Relaxed point defects in Ir4Ge5 (P-4c2)

Each is one defect in a periodic cell, named by the atoms that it adds and removes. Nearby atoms may have rearranged, and its site needn't be the most stable one. Unless it was free, the lattice is the bulk crystal's, which may come from another functional.

One interstitial Ge atom (Ge81Ir64, charge -4), loosely relaxed in r2SCAN:
145
Lattice="11.287 0 0 0 11.287 0 0 0 18.3652" pbc="T T T"
Ir 11.27 0.007 0.22
Ge 9.332 9.703 0.732
Ge 2.061 6.838 0.931
Ir 0.232 8.483 0.929
Ge 7.603 1.122 1.012
Ge 2.001 1.166 0.986
Ir 5.775 2.839 1.027
Ge 3.79 4.507 1.048
Ge 9.365 4.58 0.996
Ge 7.503 6.754 1.017
Ir 5.601 8.48 1.021
Ge 3.745 10.29 1.043
Ir 11.26 2.829 1.061
Ge 10.234 0.9 2.312
Ge 0.722 4.844 2.344
Ir 2.602 2.915 2.517
Ir 8.52 2.866 2.471
Ir 2.869 8.549 2.494
Ir 8.195 8.545 2.537
Ge 6.395 10.278 2.503
Ge 0.84 10.079 2.625
Ge 10.375 7.348 2.717
Ge 6.504 4.378 2.751
Ge 4.82 7.053 2.781
Ge 4.73 1.701 2.926
Ir 8.525 5.715 3.107
Ir 2.824 5.715 3.221
Ir 2.864 0.08 3.261
Ir 8.353 0.063 3.523
Ge 0.55 2.377 3.724
Ir 11.257 5.902 4.462
Ge 9.441 9.399 4.544
Ir 5.591 0.093 4.572
Ge 7.451 2.073 4.56
Ge 3.603 3.807 4.614
Ge 9.622 3.942 4.556
Ir 5.548 5.673 4.624
Ge 7.348 7.435 4.585
Ge 1.814 7.597 4.557
Ge 3.848 9.551 4.602
Ir 11.252 11.281 4.612
Ge 2.238 0.883 5.471
Ir 5.556 2.897 5.839
Ir 11.241 8.471 5.947
Ir 5.581 8.47 6.004
Ir 0.007 2.604 6.101
Ge 7.181 10.443 6.148
Ge 9.517 0.863 6.237
Ge 1.215 4.754 6.324
Ge 9.896 6.438 6.364
Ge 4.105 6.516 6.368
Ir 8.439 3.113 6.609
Ge 6.748 4.897 6.615
Ir 8.409 8.374 6.681
Ir 2.77 8.562 6.681
Ge 4.837 0.819 6.85
Ir 2.798 2.827 6.757
Ge 0.875 10.451 6.888
Ir 2.835 0.04 8.089
Ge 4.58 3.71 8.148
Ge 10.202 3.747 8.139
Ir 2.765 5.568 8.12
Ge 1.061 7.472 8.096
Ge 4.56 9.372 8.128
Ge 1.054 1.913 8.224
Ir 8.471 5.686 8.16
Ge 6.679 7.56 8.154
Ge 10.068 9.252 8.247
Ir 8.432 11.067 8.158
Ge 7.122 1.932 8.31
Ir 5.632 0.03 9.141
Ir 5.654 5.632 9.248
Ir 11.283 5.609 9.317
Ir 0.036 11.212 9.276
Ge 9.331 1.05 10.136
Ge 3.669 6.725 10.127
Ge 2.009 10.117 10.142
Ge 3.741 1.092 10.2
Ir 5.687 2.805 10.197
Ir 11.246 2.777 10.226
Ge 1.949 4.436 10.157
Ge 7.615 4.531 10.192
Ge 9.333 6.773 10.186
Ir 0.025 8.413 10.19
Ir 5.619 8.469 10.218
Ge 7.529 10.121 10.21
Ir 2.832 2.792 11.692
Ir 8.495 2.786 11.659
Ir 2.834 8.428 11.652
Ir 8.47 8.441 11.729
Ge 0.842 1.183 11.768
Ge 6.485 1.241 11.833
Ge 4.84 4.391 11.792
Ge 10.471 4.418 11.787
Ge 0.845 6.801 11.758
Ge 6.471 6.866 11.806
Ge 10.477 10.022 11.766
Ge 4.824 9.913 11.96
Ir 2.838 5.604 12.418
Ir 8.472 5.623 12.429
Ir 2.855 11.276 12.42
Ir 8.479 11.255 12.407
Ge 9.508 1.805 13.74
Ge 1.824 9.424 13.713
Ir 0.016 11.259 13.737
Ge 3.886 1.829 13.754
Ge 1.829 3.806 13.778
Ge 7.492 3.803 13.759
Ir 0.023 5.629 13.769
Ir 5.672 5.625 13.768
Ge 3.843 7.399 13.765
Ge 9.507 7.436 13.775
Ge 7.485 9.453 13.789
Ir 5.671 11.279 13.783
Ir 5.689 2.804 15.104
Ir 0.032 8.473 15.138
Ir 5.669 8.451 15.101
Ir 0.029 2.771 15.158
Ge 1.466 0.814 15.491
Ge 9.941 10.448 15.579
Ge 10.038 4.799 15.686
Ge 1.316 6.451 15.685
Ge 4.438 10.453 15.734
Ge 6.892 0.812 15.78
Ir 8.518 2.796 15.833
Ge 4.501 4.8 15.778
Ge 6.874 6.452 15.754
Ir 2.853 8.467 15.794
Ir 2.861 2.824 15.875
Ir 8.5 8.436 15.875
Ir 2.834 0.024 17.308
Ge 10.242 1.852 17.331
Ir 2.858 5.605 17.327
Ir 8.513 5.682 17.329
Ge 10.288 7.556 17.319
Ge 6.74 9.307 17.329
Ge 1.154 9.455 17.271
Ir 8.525 11.251 17.342
Ge 4.583 1.982 17.394
Ge 1.131 3.673 17.362
Ge 6.89 3.683 17.381
Ge 4.49 7.592 17.375
Ir 5.662 5.622 18.189
Ir 0.059 5.616 18.343
Ir 5.685 11.276 18.291

One interstitial Ge atom (Ge81Ir64, charge +3, atomic moments summing to 1 μB), relaxed in r2SCAN:
145
Lattice="11.287 0 0 0 11.287 0 0 0 18.3652" pbc="T T T"
Ge 2.273 2.044 0.141
Ir 11.27 5.648 0.217
Ir 5.647 11.26 0.17
Ge 7.64 1.082 1.02
Ir 5.651 2.824 1.026
Ge 9.282 4.504 1.003
Ge 3.816 4.604 1.039
Ge 1.999 6.786 0.99
Ge 7.494 6.756 1.012
Ir 5.635 8.453 1.031
Ge 3.577 10.265 1.041
Ir 0.029 2.741 1.097
Ir 0.005 8.476 1.077
Ge 9.442 10.232 1.072
Ge 0.82 0.47 2.02
Ir 2.847 2.793 2.41
Ge 4.775 1.157 2.542
Ir 8.385 2.829 2.476
Ir 2.847 8.469 2.498
Ir 8.453 8.479 2.472
Ge 0.834 4.484 2.57
Ge 10.42 6.805 2.578
Ge 6.492 10.102 2.57
Ge 6.412 4.258 2.797
Ge 4.846 7.081 2.836
Ir 8.518 0.024 3.234
Ir 2.882 5.619 3.206
Ir 8.384 5.658 3.211
Ge 0.705 9.271 3.339
Ir 2.782 11.259 3.282
Ge 10.393 1.901 3.366
Ge 1.957 1.823 4.611
Ge 7.431 1.795 4.596
Ge 3.817 3.839 4.585
Ir 11.285 5.637 4.603
Ir 5.635 5.651 4.63
Ge 7.467 7.462 4.584
Ge 3.831 9.46 4.613
Ge 9.361 9.502 4.598
Ir 0.014 11.266 4.615
Ir 5.628 11.284 4.566
Ge 9.315 4.039 4.747
Ge 1.955 7.247 4.75
Ir 11.273 2.779 5.693
Ir 0.007 8.478 5.748
Ir 5.623 2.803 5.947
Ir 5.653 8.478 5.949
Ge 4.308 0.816 6.446
Ge 6.991 10.468 6.417
Ge 1.124 4.76 6.637
Ge 6.819 4.812 6.629
Ge 10.137 6.504 6.629
Ge 1.195 10.424 6.621
Ge 10.137 0.853 6.656
Ir 2.803 2.849 6.69
Ir 8.441 2.8 6.688
Ge 4.477 6.465 6.656
Ir 8.477 8.443 6.674
Ir 2.839 8.465 6.703
Ir 8.451 11.28 8.148
Ge 6.718 1.872 8.151
Ge 1.183 1.979 8.219
Ge 4.502 3.673 8.187
Ir 2.81 5.618 8.176
Ir 8.467 5.649 8.173
Ge 6.798 7.606 8.193
Ge 10.14 9.293 8.179
Ge 4.576 9.396 8.154
Ir 2.835 11.277 8.158
Ge 10.032 3.648 8.261
Ge 1.241 7.615 8.267
Ir 11.281 5.631 8.958
Ir 11.282 11.283 8.984
Ir 5.639 5.639 9.057
Ir 5.642 11.281 9.313
Ge 9.4 1.049 10.215
Ge 3.681 1.129 10.189
Ir 5.641 2.831 10.2
Ir 11.28 2.811 10.208
Ge 1.869 4.583 10.229
Ge 7.525 4.556 10.211
Ge 3.757 6.72 10.214
Ge 9.413 6.693 10.22
Ir 5.646 8.442 10.208
Ir 11.282 8.459 10.213
Ge 7.609 10.141 10.176
Ge 1.877 10.221 10.22
Ge 6.477 1.188 11.74
Ir 2.813 2.83 11.69
Ir 8.458 2.809 11.669
Ir 8.477 8.442 11.677
Ir 2.838 8.467 11.675
Ge 4.812 10.076 11.762
Ge 0.824 1.353 11.943
Ge 4.818 4.316 11.905
Ge 10.45 4.275 11.926
Ge 6.466 6.988 11.944
Ge 0.841 7.034 11.961
Ge 10.458 9.904 11.966
Ir 2.796 0.002 12.414
Ir 2.811 5.638 12.403
Ir 8.469 5.63 12.392
Ir 8.491 11.276 12.415
Ge 7.431 3.805 13.736
Ir 0.007 5.635 13.748
Ir 5.652 11.285 13.726
Ir 11.277 0.001 13.78
Ge 3.829 1.813 13.778
Ge 9.477 1.808 13.763
Ge 1.859 3.816 13.808
Ir 5.647 5.625 13.787
Ge 9.436 7.445 13.799
Ge 3.856 7.459 13.757
Ge 1.823 9.483 13.783
Ge 7.473 9.459 13.774
Ir 5.648 2.777 15.106
Ir 0.009 2.865 15.129
Ir 0.003 8.413 15.113
Ir 5.653 8.493 15.111
Ge 7.095 0.791 15.503
Ge 9.821 4.848 15.495
Ge 1.424 6.469 15.537
Ge 4.322 10.469 15.6
Ge 1.173 0.814 15.759
Ge 4.492 4.792 15.829
Ge 6.817 6.488 15.804
Ge 10.099 10.422 15.789
Ir 8.475 2.819 15.857
Ir 2.829 8.474 15.851
Ir 8.474 8.458 15.876
Ir 2.827 2.797 15.952
Ge 4.763 1.818 17.23
Ge 0.937 3.935 17.194
Ir 2.832 0.002 17.296
Ir 2.805 5.645 17.322
Ir 8.488 5.655 17.327
Ir 8.453 11.275 17.323
Ge 10.142 1.967 17.397
Ge 6.827 3.668 17.404
Ge 10.201 7.528 17.371
Ge 4.5 7.647 17.383
Ge 1.158 9.288 17.394
Ge 6.749 9.397 17.354
Ir 5.646 5.647 18.145
Ir 0.009 11.261 18.188

Ir in place of one Ge atom (Ge79Ir65, charge +1), loosely relaxed in r2SCAN:
144
Lattice="11.287 0 0 0 11.287 0 0 0 18.3652" pbc="T T T"
Ir 5.646 5.652 0.023
Ir 11.284 5.665 0.111
Ge 1.899 1.098 1.036
Ge 7.551 1.098 1.032
Ir 5.644 2.828 1.021
Ir 11.285 2.824 1.033
Ge 3.711 4.53 1.004
Ge 9.33 4.516 1
Ge 1.96 6.785 1.008
Ge 7.579 6.771 1.014
Ir 0.004 8.486 1.025
Ir 5.647 8.477 1.024
Ge 3.748 10.2 1.029
Ge 9.403 10.203 1.03
Ir 2.818 2.829 2.497
Ir 8.454 2.826 2.499
Ir 2.845 8.479 2.502
Ir 8.483 8.476 2.498
Ge 0.831 4.415 2.625
Ge 4.826 6.906 2.643
Ge 10.465 6.859 2.587
Ge 4.817 1.307 2.678
Ge 10.462 1.347 2.736
Ge 6.469 4.387 2.651
Ge 0.835 9.956 2.731
Ge 6.483 9.974 2.699
Ir 2.823 0.011 3.231
Ir 8.473 0.007 3.227
Ir 2.832 5.655 3.244
Ir 8.457 5.654 3.248
Ir 0.005 0.008 4.593
Ir 5.65 0.009 4.58
Ge 1.814 1.83 4.582
Ge 7.478 1.824 4.597
Ge 3.85 3.836 4.569
Ge 9.46 3.841 4.59
Ir 0.001 5.652 4.575
Ir 5.646 5.652 4.591
Ge 1.832 7.469 4.593
Ge 7.449 7.471 4.576
Ge 3.816 9.479 4.602
Ge 9.49 9.472 4.579
Ir 0.007 2.864 5.921
Ir 0.006 8.441 5.919
Ir 5.651 2.802 5.951
Ir 5.646 8.503 5.951
Ge 4.282 0.826 6.427
Ge 9.957 6.47 6.448
Ge 7.015 10.48 6.428
Ge 1.324 4.848 6.46
Ge 6.895 4.816 6.54
Ge 4.39 6.493 6.534
Ge 10.099 0.846 6.589
Ge 1.182 10.455 6.611
Ir 8.465 2.826 6.68
Ir 2.844 2.855 6.661
Ir 2.827 8.482 6.69
Ir 8.455 8.463 6.666
Ge 6.743 1.879 8.15
Ge 1.154 2.019 8.134
Ge 10.171 3.784 8.142
Ir 8.46 0.019 8.16
Ge 4.552 3.714 8.16
Ir 2.826 5.65 8.155
Ir 8.462 5.662 8.151
Ge 1.108 7.556 8.152
Ge 6.737 7.602 8.155
Ge 10.133 9.287 8.179
Ge 4.551 9.418 8.166
Ir 2.849 11.285 8.165
Ir 11.284 0.025 8.848
Ir 5.646 5.657 9.129
Ir 5.66 0.011 9.333
Ir 0.002 5.672 9.253
Ir 11.274 2.89 10.142
Ge 3.677 1.117 10.2
Ge 9.481 1.087 10.233
Ir 5.64 2.824 10.201
Ge 7.542 4.525 10.195
Ge 1.954 4.56 10.211
Ge 3.741 6.766 10.195
Ge 9.327 6.764 10.191
Ir 0.004 8.473 10.209
Ir 5.653 8.48 10.206
Ge 1.824 10.229 10.218
Ge 7.634 10.175 10.196
Ir 0.617 0.81 11.42
Ir 2.675 2.73 11.705
Ir 8.48 2.818 11.686
Ir 2.818 8.472 11.681
Ir 8.465 8.468 11.695
Ge 6.504 1.189 11.764
Ge 10.45 4.458 11.761
Ge 0.839 6.884 11.811
Ge 6.448 6.899 11.826
Ge 4.8 10.072 11.809
Ge 4.762 4.232 11.932
Ge 10.511 9.831 12.068
Ir 8.538 -0.001 12.434
Ir 2.825 5.61 12.432
Ir 8.434 5.636 12.43
Ir 2.826 0.029 12.508
Ge 1.734 3.77 13.746
Ge 3.85 7.467 13.745
Ir 5.662 0.003 13.775
Ge 3.814 1.807 13.816
Ge 9.522 1.806 13.785
Ge 7.462 3.794 13.763
Ir 5.629 5.627 13.764
Ir 11.275 5.658 13.765
Ge 9.448 7.436 13.796
Ge 1.854 9.464 13.798
Ge 7.456 9.49 13.779
Ir 0.058 11.254 13.868
Ir 5.637 2.83 15.115
Ir 0.005 8.449 15.118
Ir 5.648 8.46 15.117
Ir 11.276 2.847 15.172
Ge 1.342 6.47 15.621
Ge 6.883 0.827 15.744
Ge 4.33 4.807 15.67
Ge 9.957 4.826 15.653
Ge 6.908 6.468 15.697
Ge 4.403 10.466 15.734
Ge 10.033 10.461 15.748
Ge 1.176 0.829 15.848
Ir 2.802 2.822 15.876
Ir 8.452 2.822 15.863
Ir 2.836 8.46 15.863
Ir 8.475 8.466 15.865
Ge 6.734 3.73 17.336
Ir 2.816 5.654 17.335
Ir 8.463 5.655 17.34
Ge 4.555 7.567 17.34
Ge 10.2 7.552 17.342
Ir 2.84 0.002 17.369
Ir 8.469 0.008 17.362
Ge 4.505 1.948 17.363
Ge 10.137 1.953 17.385
Ge 1.082 3.767 17.353
Ge 1.139 9.333 17.361
Ge 6.78 9.351 17.361
Ir 0.019 0.003 18.279
Ir 5.652 0.009 18.298

Ir in place of one Ge atom (Ge79Ir65, charge -1), loosely relaxed in r2SCAN:
144
Lattice="11.287 0 0 0 11.287 0 0 0 18.3652" pbc="T T T"
Ir 5.651 5.642 0.003
Ir 5.653 11.279 0.133
Ge 1.835 1.046 1.043
Ge 7.623 1.148 0.975
Ir 5.644 2.825 0.985
Ge 3.716 4.536 1.003
Ge 7.582 6.802 0.984
Ir 0.004 8.469 1.045
Ir 5.649 8.462 1
Ge 3.674 10.123 0.971
Ir 0.004 2.828 1.071
Ge 9.464 4.619 1.056
Ge 1.833 6.66 1.064
Ge 9.456 10.286 1.064
Ir 2.887 2.789 2.432
Ir 8.403 2.875 2.431
Ge 4.832 1.195 2.549
Ir 2.807 8.435 2.488
Ir 8.471 8.515 2.483
Ge 6.446 4.445 2.577
Ge 6.491 10.1 2.561
Ge 4.807 6.938 2.66
Ge 10.47 7.065 2.829
Ge 0.812 9.912 2.803
Ge 10.441 1.671 3.081
Ge 0.84 4.032 3.055
Ir 8.509 0.039 3.216
Ir 2.789 5.63 3.192
Ir 8.46 5.704 3.181
Ir 2.822 11.244 3.198
Ge 7.425 1.846 4.546
Ge 3.865 3.845 4.548
Ge 2.006 1.72 4.612
Ir 5.652 5.667 4.576
Ir 11.285 5.694 4.635
Ge 1.843 7.409 4.629
Ge 7.471 7.484 4.581
Ge 3.841 9.446 4.568
Ge 9.462 9.528 4.601
Ir 0.007 11.281 4.637
Ir 5.627 11.282 4.556
Ge 9.246 4 4.663
Ir 11.285 2.87 5.266
Ir 5.633 2.808 5.937
Ir 0.004 8.494 5.909
Ir 5.656 8.483 5.96
Ge 4.262 0.834 6.442
Ge 7.06 10.478 6.356
Ge 4.294 6.47 6.454
Ge 10.14 1.023 6.603
Ir 2.845 2.891 6.622
Ge 6.82 4.833 6.604
Ge 1.215 10.502 6.631
Ir 8.424 2.836 6.669
Ge 1.066 4.634 6.702
Ge 10.135 6.483 6.66
Ir 2.832 8.473 6.665
Ir 8.482 8.462 6.671
Ir 0.743 2.007 7.828
Ir 8.481 0.016 8.133
Ge 6.708 1.858 8.124
Ge 4.53 3.72 8.139
Ge 4.577 9.404 8.133
Ir 2.812 5.601 8.151
Ir 8.462 5.621 8.177
Ge 1.19 7.6 8.213
Ge 6.782 7.554 8.155
Ge 10.19 9.359 8.172
Ir 2.865 11.212 8.199
Ge 10.118 3.518 8.274
Ir 11.265 5.596 8.935
Ir 5.663 5.626 9.174
Ir 0.031 11.245 9.216
Ir 5.641 11.282 9.361
Ge 3.622 1.233 10.078
Ge 7.628 10.104 10.132
Ge 9.383 1.075 10.224
Ir 5.643 2.822 10.174
Ge 7.578 4.514 10.206
Ge 1.831 4.553 10.229
Ge 3.714 6.736 10.167
Ge 9.441 6.666 10.229
Ir 5.65 8.439 10.176
Ir 11.281 8.407 10.217
Ge 1.948 10.171 10.242
Ir 11.262 2.809 10.344
Ge 6.47 1.166 11.715
Ir 2.845 2.832 11.683
Ir 8.436 2.794 11.686
Ir 2.862 8.443 11.69
Ir 8.486 8.434 11.665
Ge 4.819 10.099 11.714
Ge 4.828 4.398 11.798
Ge 6.486 6.918 11.835
Ge 10.481 10.037 11.805
Ge 0.864 1.371 12.011
Ge 0.834 7.061 12.033
Ge 10.463 4.18 12.1
Ir 2.806 5.636 12.389
Ir 8.49 5.624 12.396
Ir 2.823 11.263 12.45
Ir 8.473 11.266 12.428
Ge 3.86 1.82 13.748
Ge 7.454 9.443 13.738
Ir 5.654 11.275 13.735
Ge 9.441 1.764 13.802
Ge 7.448 3.819 13.764
Ge 1.876 3.866 13.817
Ir 0.007 5.644 13.818
Ir 5.654 5.638 13.762
Ge 3.847 7.44 13.768
Ge 9.449 7.434 13.786
Ge 1.826 9.469 13.778
Ir 0.005 11.265 13.786
Ir 0.006 2.822 15.036
Ir 5.652 2.803 15.142
Ir 0.004 8.449 15.06
Ir 5.65 8.474 15.135
Ge 6.991 0.814 15.604
Ge 4.257 10.456 15.553
Ge 4.384 4.809 15.707
Ge 6.931 6.471 15.692
Ge 1.181 0.837 15.79
Ge 10.109 4.796 15.81
Ge 1.18 6.473 15.82
Ge 10.096 10.437 15.774
Ir 2.836 2.799 15.86
Ir 8.471 2.83 15.858
Ir 2.831 8.433 15.854
Ir 8.457 8.477 15.852
Ir 8.459 0 17.322
Ge 4.563 1.867 17.327
Ge 6.765 3.721 17.343
Ir 2.841 5.648 17.346
Ir 8.462 5.646 17.343
Ge 4.541 7.562 17.342
Ge 6.728 9.412 17.316
Ir 2.844 11.28 17.319
Ge 10.134 1.991 17.401
Ge 1.202 3.652 17.425
Ge 10.111 7.633 17.391
Ge 1.155 9.294 17.367
Ir 0.006 5.647 18.139
Ir 0.009 11.283 18.142

Ir in place of one Ge atom (Ge79Ir65, charge -3), relaxed in r2SCAN:
144
Lattice="11.287 0 0 0 11.287 0 0 0 18.3652" pbc="T T T"
Ir 5.653 11.278 0.096
Ge 1.83 1.05 1.042
Ge 7.609 1.133 0.982
Ir 5.637 2.824 0.989
Ge 3.714 4.548 1.003
Ge 7.576 6.799 0.987
Ir 5.645 8.465 1.006
Ge 3.681 10.148 0.983
Ir 11.284 2.832 1.065
Ge 9.461 4.625 1.059
Ge 1.828 6.662 1.064
Ir 0.003 8.471 1.051
Ge 9.46 10.288 1.064
Ir 2.884 2.795 2.425
Ir 8.395 2.875 2.418
Ir 2.811 8.442 2.489
Ir 8.468 8.516 2.484
Ge 4.83 1.22 2.583
Ge 6.443 4.44 2.58
Ge 6.486 10.095 2.572
Ge 4.802 6.942 2.664
Ge 10.469 7.074 2.845
Ge 0.811 9.904 2.821
Ge 10.433 1.675 3.074
Ge 0.835 4.016 3.068
Ir 8.508 0.038 3.208
Ir 2.783 5.634 3.186
Ir 8.454 5.711 3.177
Ir 2.814 11.253 3.19
Ge 7.442 1.84 4.55
Ge 3.864 3.851 4.548
Ir 5.641 0.002 4.561
Ge 2.006 1.734 4.62
Ir 0.008 5.699 4.641
Ir 5.654 5.671 4.572
Ge 1.848 7.412 4.634
Ge 7.473 7.493 4.585
Ge 3.84 9.458 4.573
Ge 9.451 9.538 4.616
Ir 11.285 11.284 4.638
Ge 9.234 4.011 4.656
Ir 11.254 2.861 5.231
Ir 5.654 2.813 5.937
Ir 0.009 8.5 5.914
Ir 5.654 8.475 5.967
Ge 4.265 0.832 6.441
Ge 4.287 6.47 6.447
Ge 7.01 10.477 6.419
Ge 10.145 1.026 6.622
Ir 2.9 2.893 6.604
Ge 6.838 4.84 6.589
Ir 8.429 2.839 6.66
Ge 1.082 4.591 6.701
Ge 10.152 6.483 6.673
Ir 2.831 8.476 6.67
Ir 8.484 8.469 6.674
Ge 1.194 10.525 6.656
Ir 0.768 2.003 7.787
Ir 8.487 0.009 8.148
Ge 6.713 1.859 8.12
Ge 4.558 3.736 8.141
Ge 4.58 9.393 8.143
Ir 2.816 5.596 8.15
Ir 8.462 5.63 8.176
Ge 1.18 7.594 8.204
Ge 6.779 7.551 8.158
Ge 10.191 9.365 8.183
Ir 2.877 11.204 8.198
Ge 10.143 3.503 8.253
Ir 11.265 5.589 8.931
Ir 5.666 5.632 9.208
Ir 0.035 11.249 9.253
Ir 5.653 11.278 9.346
Ge 3.636 1.255 10.05
Ge 7.629 10.107 10.147
Ge 9.37 1.092 10.216
Ir 5.658 2.821 10.179
Ge 7.595 4.516 10.201
Ge 1.832 4.551 10.227
Ge 3.704 6.736 10.166
Ge 9.446 6.666 10.228
Ir 5.654 8.436 10.184
Ir 11.284 8.405 10.218
Ge 1.972 10.165 10.233
Ir 11.276 2.816 10.327
Ge 6.468 1.171 11.73
Ir 2.838 2.825 11.682
Ir 8.436 2.799 11.694
Ir 2.861 8.437 11.691
Ir 8.487 8.429 11.67
Ge 4.827 10.11 11.706
Ge 4.824 4.397 11.796
Ge 6.488 6.884 11.814
Ge 10.477 10.048 11.789
Ge 0.867 1.275 11.904
Ge 0.832 7.051 12.028
Ge 10.47 4.164 12.099
Ir 2.803 5.629 12.387
Ir 8.5 5.621 12.399
Ir 8.471 11.264 12.428
Ir 2.836 11.255 12.455
Ge 3.855 1.82 13.745
Ge 7.452 9.443 13.74
Ir 5.656 11.274 13.741
Ge 9.447 1.764 13.801
Ge 1.862 3.845 13.802
Ge 7.45 3.819 13.769
Ir 0.002 5.644 13.817
Ir 5.652 5.634 13.761
Ge 3.849 7.441 13.765
Ge 9.447 7.437 13.787
Ge 1.827 9.468 13.78
Ir 0.005 11.269 13.777
Ir 0.002 2.824 15.048
Ir 5.648 2.807 15.141
Ir 0.001 8.452 15.067
Ir 5.649 8.472 15.136
Ge 6.956 0.811 15.641
Ge 4.271 10.455 15.569
Ge 4.37 4.809 15.695
Ge 6.918 6.467 15.698
Ge 1.177 0.835 15.784
Ge 10.105 4.798 15.81
Ge 1.178 6.471 15.813
Ge 10.092 10.442 15.765
Ir 2.833 2.799 15.86
Ir 8.467 2.828 15.859
Ir 2.83 8.435 15.856
Ir 8.455 8.477 15.856
Ir 8.462 -0.001 17.324
Ge 4.554 1.88 17.334
Ge 6.758 3.722 17.342
Ir 2.835 5.648 17.34
Ir 8.459 5.65 17.343
Ge 4.541 7.562 17.343
Ge 6.728 9.4 17.321
Ir 2.84 11.281 17.318
Ge 10.128 1.992 17.403
Ge 1.19 3.654 17.416
Ge 10.116 7.637 17.39
Ge 1.153 9.295 17.368
Ir 0.001 5.649 18.136
Ir 0.01 11.285 18.136
Ir 5.65 5.643 18.361

Ir in place of one Ge atom (Ge79Ir65, charge -2, atomic moments summing to 0.9 μB), relaxed in r2SCAN:
144
Lattice="11.287 0 0 0 11.287 0 0 0 18.3652" pbc="T T T"
Ir 5.651 5.643 0.001
Ir 5.653 11.28 0.104
Ge 1.832 1.048 1.043
Ge 7.613 1.138 0.98
Ir 5.641 2.825 0.988
Ge 3.715 4.543 1.003
Ge 7.58 6.802 0.985
Ir 0.004 8.471 1.049
Ir 5.647 8.465 1.003
Ge 3.681 10.141 0.978
Ir 0.001 2.832 1.069
Ge 9.462 4.622 1.057
Ge 1.832 6.662 1.064
Ge 9.461 10.289 1.063
Ir 2.884 2.793 2.43
Ir 8.4 2.875 2.424
Ir 2.811 8.439 2.487
Ir 8.471 8.517 2.483
Ge 4.831 1.214 2.574
Ge 6.446 4.441 2.58
Ge 6.489 10.095 2.571
Ge 4.805 6.939 2.659
Ge 10.47 7.07 2.836
Ge 0.813 9.902 2.819
Ge 10.439 1.673 3.077
Ge 0.837 4.027 3.062
Ir 8.509 0.039 3.209
Ir 2.787 5.634 3.191
Ir 8.457 5.71 3.179
Ir 2.818 11.249 3.191
Ge 7.437 1.84 4.55
Ge 3.864 3.848 4.549
Ir 5.636 0 4.561
Ge 2.004 1.726 4.616
Ir 0.003 5.699 4.639
Ir 5.652 5.67 4.573
Ge 1.846 7.413 4.632
Ge 7.473 7.492 4.582
Ge 3.84 9.454 4.571
Ge 9.454 9.536 4.611
Ir 0.002 11.284 4.637
Ge 9.241 4.008 4.658
Ir 11.268 2.866 5.252
Ir 5.646 2.813 5.936
Ir 0.008 8.502 5.911
Ir 5.655 8.476 5.962
Ge 4.267 0.834 6.442
Ge 4.282 6.471 6.442
Ge 7.019 10.476 6.406
Ge 10.141 1.024 6.612
Ir 2.873 2.891 6.611
Ge 6.838 4.838 6.587
Ir 8.428 2.838 6.663
Ge 1.073 4.61 6.704
Ge 10.145 6.488 6.668
Ir 2.832 8.478 6.668
Ir 8.484 8.469 6.673
Ge 1.194 10.522 6.656
Ir 0.759 1.995 7.811
Ir 8.486 0.013 8.142
Ge 6.712 1.862 8.122
Ge 4.55 3.734 8.135
Ir 2.814 5.598 8.15
Ge 4.579 9.395 8.139
Ir 8.462 5.625 8.175
Ge 6.782 7.549 8.157
Ge 1.185 7.599 8.208
Ge 10.189 9.364 8.184
Ir 2.875 11.208 8.198
Ge 10.136 3.509 8.26
Ir 11.265 5.594 8.93
Ir 5.665 5.63 9.205
Ir 0.035 11.244 9.25
Ir 5.65 11.28 9.345
Ge 3.634 1.253 10.054
Ge 7.627 10.108 10.145
Ge 9.374 1.085 10.22
Ir 5.652 2.822 10.175
Ge 7.592 4.512 10.201
Ge 1.83 4.551 10.229
Ge 3.706 6.737 10.165
Ge 9.445 6.665 10.23
Ir 5.654 8.437 10.178
Ir 11.283 8.404 10.219
Ge 1.969 10.163 10.236
Ir 11.27 2.816 10.333
Ge 6.468 1.174 11.728
Ir 2.837 2.826 11.682
Ir 8.435 2.796 11.69
Ir 2.862 8.438 11.69
Ir 8.485 8.43 11.668
Ge 4.825 10.104 11.708
Ge 4.823 4.398 11.794
Ge 6.487 6.888 11.812
Ge 10.477 10.038 11.799
Ge 0.865 1.288 11.92
Ge 0.833 7.055 12.032
Ge 10.467 4.163 12.107
Ir 2.803 5.631 12.388
Ir 8.498 5.621 12.399
Ir 8.47 11.264 12.428
Ir 2.834 11.257 12.455
Ge 3.855 1.821 13.746
Ge 7.451 9.442 13.738
Ir 5.654 11.274 13.737
Ge 9.446 1.762 13.801
Ge 7.449 3.819 13.767
Ge 1.865 3.85 13.805
Ir 0.004 5.644 13.818
Ir 5.653 5.634 13.76
Ge 3.849 7.44 13.766
Ge 9.446 7.435 13.787
Ge 1.828 9.469 13.78
Ir 0.005 11.267 13.779
Ir 0.003 2.825 15.046
Ir 5.648 2.807 15.14
Ir 0.002 8.451 15.063
Ir 5.649 8.472 15.135
Ge 6.963 0.813 15.632
Ge 4.268 10.455 15.566
Ge 4.372 4.809 15.696
Ge 6.921 6.468 15.696
Ge 1.18 0.836 15.783
Ge 10.105 4.798 15.81
Ge 1.18 6.472 15.815
Ge 10.09 10.44 15.766
Ir 2.832 2.8 15.86
Ir 8.467 2.828 15.858
Ir 2.83 8.434 15.855
Ir 8.456 8.477 15.854
Ir 8.462 0.001 17.323
Ge 4.555 1.877 17.331
Ge 6.762 3.723 17.343
Ir 2.838 5.647 17.343
Ir 8.46 5.649 17.343
Ge 4.54 7.561 17.343
Ge 6.73 9.404 17.319
Ir 2.842 11.282 17.318
Ge 10.131 1.992 17.401
Ge 1.192 3.654 17.419
Ge 10.116 7.636 17.389
Ge 1.154 9.296 17.367
Ir 0.003 5.649 18.14
Ir 0.01 11.285 18.138
